Relaxed structures: Ba2TiMnSe6

Biaxial strain was applied to Ba2TiMnSe6 in the (0001) plane. Positive strain is tensile. The atoms and the rest of the lattice relaxed, so that the only stress is the imposed one.

Ba2TiMnSe6 (P-3m1), spin-polarized, not the ground state, relaxed in r2SCAN:
{"group": "P-3m1", "cell": {"a": 7.05, "c": 6.049}, "sites": [["Ba", "2d", "1/3", "2/3", 0.7714], ["Mn", "1a", 0, 0, 0], ["Se", "6i", 0.1655, 0.3311, 0.2425], ["Ti", "1b", 0, 0, 0.5]]}

Ba2TiMnSe6 (P-3m1), spin-polarized, not the ground state, relaxed in HSE06:
{"group": "P-3m1", "cell": {"a": 7.036, "c": 6.095}, "sites": [["Ba", "2d", "1/3", "2/3", 0.778], ["Mn", "1a", 0, 0, 0], ["Se", "6i", 0.1655, 0.331, 0.2452], ["Ti", "1b", 0, 0, 0.5]]}

Ba2TiMnSe6 (P-3m1), +0.75% biaxial strain in the (0001) plane, spin-polarized, not the ground state, relaxed in r2SCAN:
{"group": "P-3m1", "cell": {"a": 7.103, "c": 6.029}, "sites": [["Ba", "2d", "1/3", "2/3", 0.7723], ["Mn", "1a", 0, 0, 0], ["Se", "6i", 0.1648, 0.3296, 0.2424], ["Ti", "1b", 0, 0, 0.5]]}

Ba2TiMnSe6 (P-3m1), +0.75% biaxial strain in the (0001) plane, spin-polarized, not the ground state, relaxed in PBEsol:
{"group": "P-3m1", "cell": {"a": 6.961, "c": 5.822}, "sites": [["Ba", "2d", "1/3", "2/3", 0.7614], ["Mn", "1a", 0, 0, 0], ["Se", "6i", 0.168, 0.336, 0.2387], ["Ti", "1b", 0, 0, 0.5]]}

Ba2TiMnSe6 (P-3m1), +0.75% biaxial strain in the (0001) plane, spin-polarized, not the ground state, relaxed in HSE06:
{"group": "P-3m1", "cell": {"a": 7.09, "c": 6.077}, "sites": [["Ba", "2d", "1/3", "2/3", 0.7798], ["Mn", "1a", 0, 0, 0], ["Se", "6i", 0.1646, 0.3292, 0.245], ["Ti", "1b", 0, 0, 0.5]]}

Ba2TiMnSe6 (P-3m1), +1.5% biaxial strain in the (0001) plane, spin-polarized, not the ground state, relaxed in r2SCAN:
{"group": "P-3m1", "cell": {"a": 7.156, "c": 6.011}, "sites": [["Ba", "2d", "1/3", "2/3", 0.7734], ["Mn", "1a", 0, 0, 0], ["Se", "6i", 0.164, 0.3281, 0.2422], ["Ti", "1b", 0, 0, 0.5]]}

Ba2TiMnSe6 (P-3m1), +1.5% biaxial strain in the (0001) plane, spin-polarized, not the ground state, relaxed in PBEsol:
{"group": "P-3m1", "cell": {"a": 7.013, "c": 5.8}, "sites": [["Ba", "2d", "1/3", "2/3", 0.7619], ["Mn", "1a", 0, 0, 0], ["Se", "6i", 0.1672, 0.3345, 0.2386], ["Ti", "1b", 0, 0, 0.5]]}

Ba2TiMnSe6 (P-3m1), +1.5% biaxial strain in the (0001) plane, spin-polarized, not the ground state, relaxed in HSE06:
{"group": "P-3m1", "cell": {"a": 7.143, "c": 6.062}, "sites": [["Ba", "2d", "1/3", "2/3", 0.7814], ["Mn", "1a", 0, 0, 0], ["Se", "6i", 0.1638, 0.3277, 0.245], ["Ti", "1b", 0, 0, 0.5]]}

Ba2TiMnSe6 (P-3m1), +2.25% biaxial strain in the (0001) plane, spin-polarized, not the ground state, relaxed in r2SCAN:
{"group": "P-3m1", "cell": {"a": 7.209, "c": 5.993}, "sites": [["Ba", "2d", "1/3", "2/3", 0.7753], ["Mn", "1a", 0, 0, 0], ["Se", "6i", 0.1633, 0.3265, 0.242], ["Ti", "1b", 0, 0, 0.5]]}

Ba2TiMnSe6 (P-3m1), +2.25% biaxial strain in the (0001) plane, spin-polarized, not the ground state, relaxed in PBEsol:
{"group": "P-3m1", "cell": {"a": 7.065, "c": 5.779}, "sites": [["Ba", "2d", "1/3", "2/3", 0.7628], ["Mn", "1a", 0, 0, 0], ["Se", "6i", 0.1665, 0.333, 0.2385], ["Ti", "1b", 0, 0, 0.5]]}

Ba2TiMnSe6 (P-3m1), +2.25% biaxial strain in the (0001) plane, spin-polarized, not the ground state, relaxed in HSE06:
{"group": "P-3m1", "cell": {"a": 7.195, "c": 6.047}, "sites": [["Ba", "2d", "1/3", "2/3", 0.7835], ["Mn", "1a", 0, 0, 0], ["Se", "6i", 0.163, 0.3261, 0.2449], ["Ti", "1b", 0, 0, 0.5]]}

Ba2TiMnSe6 (P-3m1), +2.25% biaxial strain in the (0001) plane, other dimensions held, spin-polarized, not the ground state, relaxed in r2SCAN:
{"group": "P-3m1", "cell": {"a": 7.209, "c": 6.05}, "sites": [["Ba", "2d", "1/3", "2/3", 0.779], ["Mn", "1a", 0, 0, 0], ["Se", "6i", 0.1629, 0.3258, 0.2424], ["Ti", "1b", 0, 0, 0.5]]}

Ba2TiMnSe6 (P-3m1), +2.25% biaxial strain in the (0001) plane, other dimensions held, spin-polarized, not the ground state, relaxed in PBEsol:
{"group": "P-3m1", "cell": {"a": 7.065, "c": 5.846}, "sites": [["Ba", "2d", "1/3", "2/3", 0.7671], ["Mn", "1a", 0, 0, 0], ["Se", "6i", 0.166, 0.332, 0.2387], ["Ti", "1b", 0, 0, 0.5]]}

Ba2TiMnSe6 (P-3m1), +2.25% biaxial strain in the (0001) plane, other dimensions held, spin-polarized, not the ground state, relaxed in HSE06:
{"group": "P-3m1", "cell": {"a": 7.195, "c": 6.094}, "sites": [["Ba", "2d", "1/3", "2/3", 0.7868], ["Mn", "1a", 0, 0, 0], ["Se", "6i", 0.1627, 0.3253, 0.2451], ["Ti", "1b", 0, 0, 0.5]]}
